Relaxed structures from a DFT study of interstitial H next to interstitial H in SiGe (F-43m); an ordered alloy

They can include metastable forms, forms that only their symmetry keeps from distorting, and reference structures, such as a clean host or a free molecule. Many lattices were held, and may come from another functional. Learned potentials proposed many of the starting structures, and made any amorphous part.

A supercell with the defect (108 Ge, 2 H and 108 Si atoms), relaxed in r2SCAN:
218
Lattice="-0.0001 0 -16.6403 16.6402 0 0.0001 0 -16.6402 0" pbc="T T T"
Si 1.385 -15.253 -15.255
Si 6.932 -15.254 -15.255
Si 12.482 -15.253 -15.255
Si 4.158 -12.48 -15.255
Si 9.707 -12.479 -15.255
Si 15.255 -12.479 -15.256
Si 1.386 -9.706 -15.254
Si 6.933 -9.704 -15.255
Si 12.48 -9.706 -15.255
Si 4.159 -6.933 -15.254
Si 9.707 -6.931 -15.255
Si 15.253 -6.933 -15.254
Si 1.386 -4.16 -15.254
Si 6.933 -4.161 -15.256
Si 12.48 -4.16 -15.254
Si 4.159 -1.387 -15.255
Si 9.707 -1.388 -15.255
Si 15.253 -1.387 -15.254
Ge 0 -13.867 -13.869
Ge 5.544 -13.868 -13.87
Ge 11.096 -13.867 -13.87
Ge 2.774 -11.093 -13.867
Ge 8.321 -11.091 -13.87
Ge 13.87 -11.093 -13.87
Ge 0.001 -8.32 -13.867
Ge 5.547 -8.32 -13.867
Ge 11.094 -8.317 -13.87
Ge 2.773 -5.548 -13.867
Ge 8.321 -5.547 -13.869
Ge 13.868 -5.547 -13.867
Ge 0 -2.774 -13.867
Ge 5.546 -2.777 -13.87
Ge 11.095 -2.774 -13.867
Ge 2.77 -0.001 -13.87
Ge 8.32 -0.003 -13.87
Ge 13.868 -0.001 -13.867
Si 4.154 -15.253 -12.486
Si 9.707 -15.254 -12.488
Si 15.255 -15.254 -12.482
Si 1.385 -12.48 -12.482
Si 6.933 -12.48 -12.488
Si 12.486 -12.48 -12.487
Si 4.16 -9.707 -12.48
Si 9.706 -9.701 -12.486
Si 15.254 -9.706 -12.481
Si 1.386 -6.933 -12.481
Si 6.933 -6.932 -12.482
Si 12.48 -6.932 -12.481
Si 4.159 -4.161 -12.481
Si 9.707 -4.161 -12.482
Si 15.253 -4.16 -12.481
Si 1.386 -1.387 -12.481
Si 6.933 -1.392 -12.487
Si 12.48 -1.386 -12.48
Ge 2.77 -13.868 -11.096
Ge 8.321 -13.867 -11.109
Ge 13.87 -13.867 -11.096
Ge 0.001 -11.093 -11.094
Ge 5.549 -11.095 -11.094
Ge 11.111 -11.077 -11.109
Ge 2.774 -8.32 -11.094
Ge 8.321 -8.317 -11.096
Ge 13.87 -8.317 -11.094
Ge 0 -5.547 -11.095
Ge 5.546 -5.548 -11.094
Ge 11.095 -5.547 -11.094
Ge 2.77 -2.777 -11.094
Ge 8.32 -2.777 -11.096
Ge 13.867 -2.774 -11.094
Ge 0 -0.001 -11.094
Ge 5.531 -0.017 -11.108
Ge 11.093 0.001 -11.095
Si 1.385 -15.254 -9.708
Si 6.913 -15.273 -9.731
Si 12.488 -15.256 -9.71
Si 4.152 -12.477 -9.71
Si 9.727 -12.46 -9.732
Si 15.254 -12.479 -9.707
Si 1.385 -9.704 -9.707
Si 6.93 -9.698 -9.71
Si 12.486 -9.7 -9.707
Si 4.158 -6.932 -9.707
Si 9.707 -6.932 -9.708
Si 15.255 -6.931 -9.708
Si 1.385 -4.161 -9.708
Si 6.933 -4.161 -9.708
Si 12.482 -4.161 -9.707
Si 4.154 -1.392 -9.707
Si 9.71 -1.394 -9.711
Si 15.254 -1.388 -9.707
H 8.055 -14.14 -8.286
Ge 0.001 -13.867 -8.319
Ge 5.527 -13.865 -8.321
Ge 11.113 -13.869 -8.321
H 8.578 -13.588 -8.295
Ge 2.771 -11.09 -8.319
Ge 8.319 -11.074 -8.321
Ge 13.871 -11.091 -8.32
Ge 0 -8.318 -8.319
Ge 5.543 -8.317 -8.319
Ge 11.096 -8.317 -8.32
Ge 2.772 -5.547 -8.32
Ge 8.32 -5.547 -8.319
Ge 13.869 -5.547 -8.319
Ge 0 -2.776 -8.319
Ge 5.544 -2.777 -8.32
Ge 11.097 -2.776 -8.319
Ge 2.77 -0.003 -8.32
Ge 8.323 -0.02 -8.321
Ge 13.87 -0.003 -8.319
Si 4.152 -15.255 -6.932
Si 9.725 -15.271 -6.913
Si 15.254 -15.254 -6.933
Si 1.386 -12.479 -6.933
Si 6.916 -12.463 -6.914
Si 12.487 -12.478 -6.932
Si 4.156 -9.702 -6.932
Si 9.708 -9.699 -6.932
Si 15.255 -9.705 -6.933
Si 1.385 -6.932 -6.934
Si 6.933 -6.932 -6.933
Si 12.482 -6.932 -6.933
Si 4.158 -4.161 -6.933
Si 9.707 -4.16 -6.933
Si 15.255 -4.161 -6.933
Si 1.385 -1.388 -6.933
Si 6.931 -1.393 -6.932
Si 12.484 -1.391 -6.933
Ge 5.55 -16.638 -5.547
Ge 2.771 -13.866 -5.543
Ge 8.32 -13.867 -5.525
Ge 13.87 -13.868 -5.544
Ge 0 -11.093 -5.546
Ge 5.537 -11.083 -5.535
Ge 11.091 -11.096 -5.547
Ge 2.77 -8.317 -5.546
Ge 8.319 -8.318 -5.543
Ge 13.867 -8.321 -5.546
Ge 0 -5.547 -5.546
Ge 5.547 -5.547 -5.546
Ge 11.094 -5.547 -5.546
Ge 2.774 -2.773 -5.546
Ge 8.321 -2.776 -5.543
Ge 13.87 -2.776 -5.546
Ge 0.001 -0.001 -5.546
Ge 11.105 -0.011 -5.536
Si 1.385 -15.253 -4.159
Si 6.932 -15.254 -4.151
Si 12.484 -15.254 -4.156
Si 4.156 -12.478 -4.156
Si 9.708 -12.478 -4.151
Si 15.254 -12.48 -4.159
Si 1.386 -9.706 -4.16
Si 6.932 -9.702 -4.156
Si 12.479 -9.708 -4.161
Si 4.159 -6.932 -4.16
Si 9.707 -6.932 -4.159
Si 15.253 -6.933 -4.16
Si 1.386 -4.159 -4.16
Si 6.933 -4.161 -4.159
Si 12.48 -4.16 -4.16
Si 4.161 -1.385 -4.161
Si 9.708 -1.39 -4.156
Si 15.254 -1.387 -4.16
Ge 0 -13.867 -2.771
Ge 5.544 -13.866 -2.77
Ge 11.097 -13.868 -2.77
Ge 2.771 -11.093 -2.77
Ge 8.32 -11.09 -2.77
Ge 13.867 -11.093 -2.773
Ge 0 -8.32 -2.773
Ge 5.546 -8.317 -2.77
Ge 11.094 -8.32 -2.773
Ge 2.773 -5.546 -2.773
Ge 8.321 -5.547 -2.771
Ge 13.868 -5.547 -2.773
Ge 0.001 -2.774 -2.773
Ge 5.547 -2.773 -2.773
Ge 11.094 -2.776 -2.77
Ge 2.774 -0.001 -2.773
Ge 8.321 -0.003 -2.77
Ge 13.87 -0.001 -2.77
Si 4.158 -15.253 -1.386
Si 9.707 -15.254 -1.386
Si 15.255 -15.253 -1.386
Si 1.385 -12.479 -1.386
Si 6.933 -12.479 -1.386
Si 12.482 -12.48 -1.386
Si 4.159 -9.706 -1.386
Si 9.706 -9.704 -1.386
Si 15.253 -9.706 -1.387
Si 1.386 -6.933 -1.387
Si 6.933 -6.932 -1.386
Si 12.48 -6.933 -1.387
Si 4.159 -4.159 -1.387
Si 9.707 -4.161 -1.386
Si 15.253 -4.16 -1.387
Si 1.387 -1.387 -1.388
Si 6.933 -1.388 -1.386
Si 12.48 -1.387 -1.387
Ge 2.771 -13.867 0.001
Ge 8.32 -13.867 0
Ge 13.87 -13.867 0.001
Ge 0.001 -11.093 0
Ge 5.546 -11.093 0.001
Ge 11.095 -11.093 -0.001
Ge 2.773 -8.32 0.001
Ge 8.321 -8.317 0.001
Ge 13.868 -8.32 0
Ge 0 -5.547 0
Ge 5.546 -5.547 0
Ge 11.095 -5.547 0
Ge 2.773 -2.774 0
Ge 8.321 -2.776 0.001
Ge 13.868 -2.774 0
Ge 0.001 -0.001 0
Ge 5.546 -0.001 0
Ge 11.095 -0.001 0.001
